Relaxed structures: Pnma SrZrO3(001) on F-43m BAs(110)

1 cell of SrZrO3(001) on 3 of BAs(110), with [100] along [1-1-2]; the film is strained by +0.9% and +0.5% in the plane and −0.5% along its normal. The learned potential PET-MAD placed the film on the substrate, for up to three pairs of terminations. DFT then relaxed up to 6 Å on each side of the interface, with the rest of the substrate held and the rest of the film rigid, and the same atoms of each slab alone.

The interface (42 As, 42 B, 42 O, 14 Sr and 14 Zr atoms), relaxed in r2SCAN+rVV10:
154
Lattice="3.3803 4.7805 0 -6.7606 4.7805 0 0 0 56" pbc="T T F"
As -0.003 1.116 6.52
As -3.384 5.897 6.52
As -0.003 5.897 6.52
B -1.693 2.119 7.047
B -5.073 6.899 7.047
B -1.693 6.899 7.047
B -3.381 4.776 8.346
B -0.001 4.776 8.346
B -3.381 9.556 8.346
As -5.071 3.611 8.361
As -1.69 3.611 8.361
As 1.69 3.611 8.361
As 0.003 1.188 10.048
As -3.378 5.969 10.048
As 0.003 5.969 10.048
B -1.688 2.383 10.064
B -5.068 7.164 10.064
B -1.688 7.164 10.064
B 0 0 11.74
As -5.07 3.585 11.74
As -1.69 3.585 11.74
As 1.69 3.585 11.74
B -3.38 4.78 11.74
B 0 4.78 11.74
As 0 1.195 13.43
B -1.69 2.39 13.43
B 1.69 2.39 13.43
As -3.38 5.976 13.43
As 0 5.976 13.43
B -1.69 7.171 13.43
B 0 0 15.12
As -5.07 3.585 15.12
As -1.69 3.585 15.12
As 1.69 3.585 15.12
B -3.38 4.78 15.12
B 0 4.78 15.12
As 0 1.195 16.81
B -1.69 2.39 16.81
B 1.69 2.39 16.81
As -3.38 5.976 16.81
As 0 5.976 16.81
B -1.69 7.171 16.81
B 0 0 18.5
As -5.07 3.585 18.5
As -1.69 3.585 18.5
As 1.69 3.585 18.5
B -3.38 4.78 18.5
B 0 4.78 18.5
As 0 1.195 20.191
B -1.69 2.39 20.191
B 1.69 2.39 20.191
As -3.38 5.976 20.191
As 0 5.976 20.191
B -1.69 7.171 20.191
B 0 0 21.881
As -5.07 3.585 21.881
As -1.69 3.585 21.881
As 1.69 3.585 21.881
B -3.38 4.78 21.881
B 0 4.78 21.881
As 0 1.195 23.571
B -1.69 2.39 23.571
B 1.69 2.39 23.571
As -3.38 5.976 23.571
As 0 5.976 23.571
B -1.69 7.171 23.571
As -5.073 3.588 25.233
B -3.39 4.771 25.242
B 0.009 0.013 25.266
As -1.7 3.578 25.257
As 1.695 3.6 25.275
B -0.006 4.762 25.264
B -1.714 2.324 26.893
As -3.388 6.041 26.931
B -1.666 7.139 26.864
As 0.015 1.22 26.959
B 1.678 2.455 27
As -0.019 5.928 26.963
B -3.387 4.532 28.221
As -1.683 8.306 28.539
As -1.737 3.448 28.63
B -6.658 4.844 28.666
As 1.723 3.623 28.778
B -0.128 4.806 28.762
O 0.378 0.781 29.891
O -0.393 5.521 29.994
O -3.362 5.748 31.021
Zr -5.239 6.71 31.125
Zr -1.743 4.466 31.226
Sr 1.662 5.779 31.186
Sr -1.902 7.855 31.409
O -0.169 3.073 31.652
O -2.962 3.167 32.342
O -5.717 5.328 32.586
O -4.211 7.856 32.667
O -1.203 5.567 32.847
O 1.591 5.594 33.727
Sr -3.554 5.563 33.977
Sr 0.055 3.382 34.086
Zr -0.038 6.841 34.091
Zr -3.46 9.238 34.074
O -1.743 8.024 34.434
O 0.65 1.206 35.32
O -2.231 3.284 35.262
O 2.342 3.603 35.721
O -0.521 5.635 35.727
O -3.375 5.726 36.533
Zr -1.752 4.438 36.941
Sr 1.736 5.784 36.899
Zr -5.131 6.829 36.941
Sr -1.859 7.873 36.983
O -0.125 3.153 37.349
O -2.982 3.241 38.154
O -5.842 5.273 38.16
O -1.291 5.63 38.605
O -4.154 7.664 38.599
O 1.566 5.544 39.41
Sr -3.548 5.483 39.776
Zr -0.061 6.829 39.818
Zr -3.441 9.22 39.818
Sr 0.047 3.394 39.86
O -1.686 8.114 40.226
O 0.651 1.212 41.037
O -2.21 3.243 41.033
O 2.342 3.603 41.474
O -0.521 5.635 41.48
O -3.375 5.726 42.286
Zr -1.752 4.438 42.694
Sr 1.736 5.784 42.652
Zr -5.131 6.829 42.694
Sr -1.859 7.873 42.736
O -0.125 3.153 43.102
O -2.982 3.241 43.907
O -5.842 5.273 43.913
O -1.291 5.63 44.358
O -4.154 7.664 44.352
O 1.627 5.653 45.174
Sr 0.011 3.294 45.581
Sr -3.534 5.508 45.573
Zr -0.087 6.793 45.588
Zr -3.429 9.238 45.574
O -1.719 8.072 45.959
O -2.249 3.423 46.651
O 2.086 3.476 46.922
O 0.631 0.951 47.072
O -0.517 5.728 47.333
O -3.36 5.76 48.267
Zr -1.839 4.254 48.394
Sr 1.736 5.709 48.55
Zr -4.992 7.135 48.481
Sr -1.746 7.966 48.472
O -0.12 3.136 48.788
O -2.912 2.993 49.384
O -3.954 8.411 49.508

The strained slab of Pnma SrZrO3(001) alone (42 O, 14 Sr and 14 Zr atoms), relaxed in r2SCAN+rVV10:
70
Lattice="3.3803 4.7805 0 -6.7606 4.7805 0 0 0 33.6" pbc="T T F"
O -6.309 5.288 7.133
O -0.606 5.929 7.212
O -3.397 5.79 7.838
Sr 1.613 5.723 8.148
Zr -5.279 6.582 8.136
Sr -1.873 7.99 8.063
Zr -1.67 4.662 8.195
O -0.158 3.168 8.322
O -3.006 3.201 9.273
O -4.149 8.038 9.493
O -5.61 5.54 9.751
O -1.251 5.486 9.94
O 1.587 5.652 10.656
Sr 0.009 3.382 11.028
Sr -3.49 5.596 11.022
Zr -0.056 6.901 11.014
Zr -3.47 9.251 11.041
O -1.785 8.036 11.406
O -2.264 3.333 12.21
O 0.574 1.239 12.336
O 2.322 3.642 12.685
O -0.54 5.674 12.691
O -3.394 5.765 13.497
Zr -1.771 4.478 13.905
Sr 1.717 5.824 13.863
Zr -5.15 6.868 13.905
Sr -1.878 7.912 13.947
O -0.144 3.192 14.313
O -3.002 3.281 15.119
O -5.861 5.312 15.124
O -1.31 5.669 15.57
O -4.173 7.703 15.563
O 1.546 5.583 16.374
Sr -3.568 5.522 16.741
Sr 0.027 3.433 16.824
Zr -0.081 6.868 16.782
Zr -3.461 9.259 16.782
O -1.706 8.153 17.19
O 0.631 1.252 18.001
O -2.23 3.283 17.997
O 2.322 3.642 18.438
O -0.54 5.674 18.444
O -3.394 5.765 19.25
Sr 1.717 5.824 19.616
Zr -1.771 4.478 19.658
Zr -5.15 6.868 19.658
Sr -1.878 7.912 19.7
O -0.144 3.192 20.066
O -3.002 3.281 20.871
O -5.861 5.312 20.877
O -1.31 5.669 21.323
O -4.173 7.703 21.316
O 1.607 5.692 22.138
Sr -0.008 3.333 22.545
Sr -3.554 5.548 22.537
Zr -3.449 9.277 22.538
Zr -0.107 6.832 22.553
O -1.738 8.111 22.923
O -2.268 3.462 23.615
O 2.067 3.515 23.886
O 0.612 0.99 24.036
O -0.537 5.768 24.297
O -3.38 5.799 25.232
Zr -1.858 4.293 25.358
Zr -5.012 7.174 25.446
Sr -1.766 8.005 25.436
Sr 1.717 5.748 25.514
O -0.14 3.175 25.753
O -2.932 3.032 26.348
O -3.973 8.45 26.472

The interface (42 As, 42 B, 42 O, 14 Sr and 14 Zr atoms), relaxed in r2SCAN+rVV10:
154
Lattice="3.3803 4.7805 0 -6.7606 4.7805 0 0 0 57.6" pbc="T T F"
As -0.003 1.116 7.25
As -3.384 5.897 7.25
As -0.003 5.897 7.25
B -1.693 2.119 7.776
B -5.073 6.899 7.776
B -1.693 6.899 7.776
As -5.071 3.611 9.091
As -1.69 3.611 9.091
As 1.69 3.611 9.091
B -3.381 4.776 9.076
B -0.001 4.776 9.076
B -3.381 9.556 9.076
As 0.003 1.188 10.777
B -1.688 2.383 10.794
As -3.378 5.969 10.777
As 0.003 5.969 10.777
B -5.068 7.164 10.794
B -1.688 7.164 10.794
B 0 0 12.469
As -5.07 3.585 12.469
As -1.69 3.585 12.469
As 1.69 3.585 12.469
B -3.38 4.78 12.469
B 0 4.78 12.469
As 0 1.195 14.159
B -1.69 2.39 14.159
B 1.69 2.39 14.159
As -3.38 5.976 14.159
As 0 5.976 14.159
B -1.69 7.171 14.159
B 0 0 15.849
As -5.07 3.585 15.849
As -1.69 3.585 15.849
As 1.69 3.585 15.849
B -3.38 4.78 15.849
B 0 4.78 15.849
As 0 1.195 17.54
B -1.69 2.39 17.54
B 1.69 2.39 17.54
As -3.38 5.976 17.54
As 0 5.976 17.54
B -1.69 7.171 17.54
B 0 0 19.23
As -5.07 3.585 19.23
As -1.69 3.585 19.23
As 1.69 3.585 19.23
B -3.38 4.78 19.23
B 0 4.78 19.23
As 0 1.195 20.92
B -1.69 2.39 20.92
B 1.69 2.39 20.92
As -3.38 5.976 20.92
As 0 5.976 20.92
B -1.69 7.171 20.92
B 0 0 22.61
As -5.07 3.585 22.61
As -1.69 3.585 22.61
As 1.69 3.585 22.61
B -3.38 4.78 22.61
B 0 4.78 22.61
As 0 1.195 24.3
B -1.69 2.39 24.3
B 1.69 2.39 24.3
As -3.38 5.976 24.3
As 0 5.976 24.3
B -1.69 7.171 24.3
As -1.697 3.585 25.972
As 1.697 3.592 25.999
B -3.388 4.781 26.011
B -0.007 4.767 25.969
As -1.693 8.36 25.997
B -3.368 9.551 25.965
As 0.021 1.237 27.648
B -1.689 2.382 27.628
As -0.017 6.021 27.65
As -3.391 5.944 27.745
B -5.04 7.161 27.674
B -1.733 7.157 27.677
B -0.015 4.54 28.975
B -3.341 9.33 28.979
As -1.686 3.487 29.355
As 1.718 3.612 29.44
B -3.367 4.735 29.484
As -1.693 8.251 29.479
O -3.319 5.31 30.78
O 0.111 2.115 31.564
O -0.41 5.17 31.977
Sr -2.197 2.47 32.22
Zr -2.221 6.196 32.247
Zr 1.035 3.627 32.297
Sr -5.678 4.893 32.281
O -3.823 7.531 32.607
O -1.062 7.566 33.355
O 2 5.301 33.494
O -2.698 5.076 33.826
O 0.297 3.077 34.105
O -5.487 5.159 34.751
Zr -0.523 1.429 35.118
Zr -3.915 3.842 35.112
Sr -0.417 5.19 35.084
Sr -4.037 7.32 35.152
O -2.293 2.555 35.463
O -1.731 7.412 36.306
O 2.167 4.692 36.377
O 0.461 2.273 36.782
O -3.429 5.032 36.776
O -0.576 4.933 37.588
Sr -2.095 2.788 38.038
Zr 1.179 3.832 37.996
Sr -5.688 4.875 37.954
Zr -2.201 6.221 37.996
O -3.827 7.507 38.404
O 1.897 5.391 39.209
O -0.972 7.41 39.215
O 0.209 3.001 39.66
O -2.663 5.021 39.654
O -5.518 5.116 40.465
Sr -0.405 5.178 40.831
Zr -0.511 1.442 40.873
Zr -3.892 3.831 40.873
Sr -3.998 7.265 40.915
O -2.265 2.545 41.281
O 2.153 4.663 42.088
O -1.739 7.423 42.092
O 0.461 2.273 42.535
O -3.429 5.032 42.529
O -0.576 4.933 43.341
Zr 1.179 3.832 43.749
Sr -5.688 4.875 43.707
Zr -2.201 6.221 43.749
Sr -2.095 2.788 43.791
O -3.827 7.507 44.157
O 1.897 5.391 44.962
O -0.972 7.41 44.968
O 0.209 3.001 45.413
O -2.663 5.021 45.407
O -5.51 5.126 46.263
Sr -0.399 5.189 46.572
Sr -4.01 7.255 46.621
Zr -0.497 1.478 46.653
Zr -3.863 3.857 46.653
O -2.299 2.497 47.032
O 2.019 4.599 47.692
O -1.757 7.265 47.69
O 0.325 2.306 48.34
O -3.354 4.905 48.341
Zr 1.35 3.999 49.444
O -0.613 4.88 49.417
Zr -2.099 6.437 49.443
Sr -2.111 2.767 49.531
Sr -5.51 5.131 49.695
O -4.008 7.25 49.835
O 2.236 5.417 50.396
O -1.059 7.749 50.395

The strained slab of Pnma SrZrO3(001) alone (42 O, 14 Sr and 14 Zr atoms), relaxed in r2SCAN+rVV10:
70
Lattice="3.3803 4.7805 0 -6.7606 4.7805 0 0 0 33.6" pbc="T T F"
O 0.113 2.292 7.276
O -3.346 4.737 7.275
O -0.393 5.243 7.826
Sr -2.288 2.564 7.964
Sr -5.683 4.936 8.14
Zr 1.003 3.708 8.229
Zr -2.307 6.048 8.227
O -3.8 7.597 8.252
O 2.027 5.39 9.335
O -1.063 7.574 9.336
O 0.333 3.111 9.98
O -2.646 5.217 9.978
O -5.486 5.213 10.631
Zr -0.528 1.454 11.021
Zr -3.922 3.854 11.02
Sr -0.395 5.243 11.048
Sr -4.004 7.307 11.093
O -2.276 2.582 11.403
O 2.154 4.716 12.263
O -1.738 7.472 12.266
O 0.451 2.311 12.709
O -3.439 5.07 12.703
O -0.585 4.971 13.514
Zr 1.169 3.87 13.922
Sr -5.697 4.914 13.88
Zr -2.211 6.259 13.922
Sr -2.104 2.826 13.964
O -3.837 7.545 14.33
O 1.888 5.43 15.136
O -0.981 7.448 15.142
O 0.2 3.039 15.587
O -2.672 5.06 15.58
O -5.528 5.154 16.391
Zr -0.521 1.48 16.799
Zr -3.901 3.869 16.799
Sr -0.414 5.216 16.758
Sr -4.007 7.304 16.841
O -2.274 2.583 17.207
O 2.143 4.701 18.014
O -1.749 7.461 18.018
O 0.451 2.311 18.461
O -3.439 5.07 18.455
O -0.585 4.971 19.267
Sr -5.697 4.914 19.633
Sr -2.104 2.826 19.717
Zr 1.169 3.87 19.675
Zr -2.211 6.259 19.675
O -3.837 7.545 20.083
O 1.888 5.43 20.889
O -0.981 7.448 20.894
O 0.2 3.039 21.34
O -2.672 5.06 21.333
O -5.52 5.164 22.189
Sr -0.408 5.228 22.498
Sr -4.019 7.293 22.547
Zr -0.507 1.516 22.579
Zr -3.873 3.895 22.579
O -2.308 2.535 22.958
O 2.009 4.637 23.618
O -1.767 7.303 23.616
O 0.316 2.344 24.266
O -3.363 4.943 24.267
O -0.622 4.919 25.344
Zr 1.34 4.038 25.37
Zr -2.108 6.476 25.369
Sr -2.121 2.805 25.457
Sr -5.52 5.169 25.621
O -4.018 7.288 25.761
O 2.227 5.456 26.323
O -1.069 7.787 26.321
